Relaxed structures: P63/mmc Ru(0001) on R-3c LaAlO3(0001)

8 cells of Ru(0001) on 2 of LaAlO3(0001), with [11-20] along [2-1-10]; the film is strained by −0.9% and −0.9% in the plane and +0.6% along its normal. The learned potential PET-MAD placed the film on the substrate, for up to three pairs of terminations. DFT then relaxed up to 6 Å on each side of the interface, with the rest of the substrate held and the rest of the film rigid, and the same atoms of each slab alone.

The interface (Al18La18O54Ru48), relaxed in r2SCAN+rVV10:
138
Lattice="-2.6748 4.6329 0 -8.0244 -4.6329 0 0 0 46.08" pbc="T T F"
O -5.95 2.6 6.782
La -5.327 -2.929 7.043
O -6.594 -0.942 7.206
O -9.304 -0.268 7.345
Al -8.057 -1.295 8.223
Al -5.385 3.041 8.32
O -2.523 -0.035 9.118
O -6.782 -2.535 9.181
O -9.333 -2.216 9.206
O -4.148 -2.184 9.243
La -10.658 -0.005 9.2
O -4.114 2.171 9.176
La -5.385 -0.006 9.286
O -7.773 -0.012 9.455
Al -2.652 1.532 10.174
Al -5.378 -3.07 10.366
La -8.071 -1.582 11.415
O -5.556 -1.486 11.368
O -3.944 0.643 11.358
O -9.307 0.681 11.443
O -1.303 0.866 11.398
O -2.798 3.088 11.359
La -2.634 -1.514 11.457
O -6.605 1.007 11.471
Al -5.362 0.017 12.489
Al 0 0.002 12.48
O -7.874 -3.089 13.578
La -5.35 -3.089 13.578
O -9.437 -0.902 13.578
O -4.087 -0.902 13.578
O -6.762 -0.642 13.578
O -1.413 -0.642 13.578
O -5.199 1.544 13.578
La -2.675 1.544 13.578
Al -8.024 -1.544 14.667
Al -2.675 -1.544 14.667
O -6.612 -2.186 15.756
O -8.175 0 15.756
La -5.35 0 15.756
O -2.825 0 15.756
La 0 0 15.756
O -6.612 2.186 15.756
O -1.262 2.186 15.756
O -3.937 2.447 15.756
Al -5.35 -3.089 16.844
Al -2.675 1.544 16.844
O -6.762 -3.73 17.933
La -8.024 -1.544 17.933
O -5.199 -1.544 17.933
La -2.675 -1.544 17.933
O -6.762 0.642 17.933
O -1.413 0.642 17.933
O -4.087 0.902 17.933
O -2.524 3.089 17.933
Al -5.35 0 19.022
Al 0 0 19.022
O -8.175 -3.089 20.111
La -5.35 -3.089 20.111
O -6.612 -0.902 20.111
O -9.287 -0.642 20.111
O -3.937 -0.642 20.111
O -5.5 1.544 20.111
La -2.675 1.544 20.111
O -3.937 3.73 20.111
Al -8.03 -1.531 21.207
Al -5.338 3.08 21.224
La -7.992 -4.601 22.271
O -6.739 -2.364 22.32
O -9.428 -2.193 22.263
O -4.086 -2.169 22.349
O -7.925 0.033 22.275
La -5.376 -0.024 22.251
O -2.458 -0.026 22.309
O -4.099 2.099 22.264
Al -2.65 1.529 23.315
Al -5.379 -3.073 23.472
O -2.904 3.086 24.329
O -9.378 0.666 24.415
O -6.628 0.798 24.412
La -7.991 -1.471 24.507
O -3.885 0.538 24.463
O -1.195 1.016 24.505
La -5.391 3.011 24.542
O -5.473 -1.524 24.619
Al -5.38 0.066 25.451
Al -2.639 4.521 25.451
O -9.405 -1.016 26.441
La -2.684 1.595 26.418
O -1.375 -0.579 26.517
O -5.124 1.451 26.515
Ru -9.29 -0.822 28.592
Ru -5.332 1.47 28.624
Ru -3.995 3.867 28.649
Ru -7.955 -3.129 28.723
Ru -6.619 -0.855 28.675
Ru -4.007 -0.837 28.715
Ru -7.999 1.503 28.714
Ru -2.618 1.462 28.899
Ru -7.984 -1.607 30.743
Ru -5.302 3.03 30.735
Ru -5.305 -1.592 30.753
Ru -9.322 0.707 30.752
Ru -6.645 0.708 30.753
Ru -4.011 0.688 30.802
Ru -1.255 0.696 30.824
Ru -2.628 3.08 30.797
Ru -7.962 -3.13 32.921
Ru -9.298 -0.823 32.907
Ru -6.64 -0.826 32.896
Ru -3.949 -0.839 32.913
Ru -7.973 1.488 32.888
Ru -5.309 1.502 32.909
Ru -2.623 1.495 32.901
Ru -3.972 3.795 32.929
Ru -7.979 -1.601 35.065
Ru -5.305 -1.601 35.065
Ru -9.317 0.715 35.065
Ru -6.642 0.715 35.065
Ru -3.967 0.715 35.065
Ru -1.292 0.715 35.065
Ru -5.305 3.032 35.065
Ru -2.63 3.032 35.065
Ru -7.98 -3.147 37.224
Ru -9.317 -0.83 37.224
Ru -6.642 -0.83 37.224
Ru -3.967 -0.83 37.224
Ru -7.98 1.486 37.224
Ru -5.305 1.486 37.224
Ru -2.63 1.486 37.224
Ru -3.967 3.803 37.224
Ru -7.979 -1.602 39.287
Ru -5.304 -1.602 39.287
Ru -9.316 0.714 39.287
Ru -6.641 0.714 39.287
Ru -3.966 0.714 39.287
Ru -1.292 0.714 39.287
Ru -5.304 3.031 39.287
Ru -2.629 3.031 39.287

The strained slab of P63/mmc Ru(0001) alone (Ru48), relaxed in r2SCAN+rVV10:
48
Lattice="-2.6748 4.6329 0 -8.0244 -4.6329 0 0 0 24" pbc="T T F"
Ru -8.01 -3.23 6.709
Ru -9.348 -0.913 6.709
Ru -6.673 -0.913 6.709
Ru -3.998 -0.913 6.709
Ru -8.01 1.403 6.709
Ru -5.336 1.403 6.709
Ru -2.661 1.403 6.709
Ru -3.998 3.72 6.709
Ru -8.014 -1.688 8.772
Ru -5.339 -1.688 8.772
Ru -9.352 0.629 8.772
Ru -6.677 0.629 8.772
Ru -4.002 0.629 8.772
Ru -1.327 0.629 8.772
Ru -5.339 2.945 8.772
Ru -2.665 2.945 8.772
Ru -8.007 -3.227 10.906
Ru -9.344 -0.911 10.906
Ru -6.669 -0.911 10.906
Ru -3.995 -0.911 10.906
Ru -8.007 1.405 10.906
Ru -5.332 1.405 10.906
Ru -2.657 1.405 10.906
Ru -3.995 3.722 10.906
Ru -8.012 -1.686 13.063
Ru -5.338 -1.686 13.063
Ru -9.35 0.63 13.063
Ru -6.675 0.63 13.063
Ru -4 0.63 13.063
Ru -1.325 0.63 13.063
Ru -5.338 2.947 13.063
Ru -2.663 2.947 13.063
Ru -8.013 -3.232 15.221
Ru -9.35 -0.915 15.221
Ru -6.675 -0.915 15.221
Ru -4 -0.915 15.221
Ru -8.013 1.401 15.221
Ru -5.338 1.401 15.221
Ru -2.663 1.401 15.221
Ru -4 3.718 15.221
Ru -8.011 -1.687 17.284
Ru -5.337 -1.687 17.284
Ru -9.349 0.629 17.284
Ru -6.674 0.629 17.284
Ru -3.999 0.629 17.284
Ru -1.325 0.629 17.284
Ru -5.337 2.946 17.284
Ru -2.662 2.946 17.284
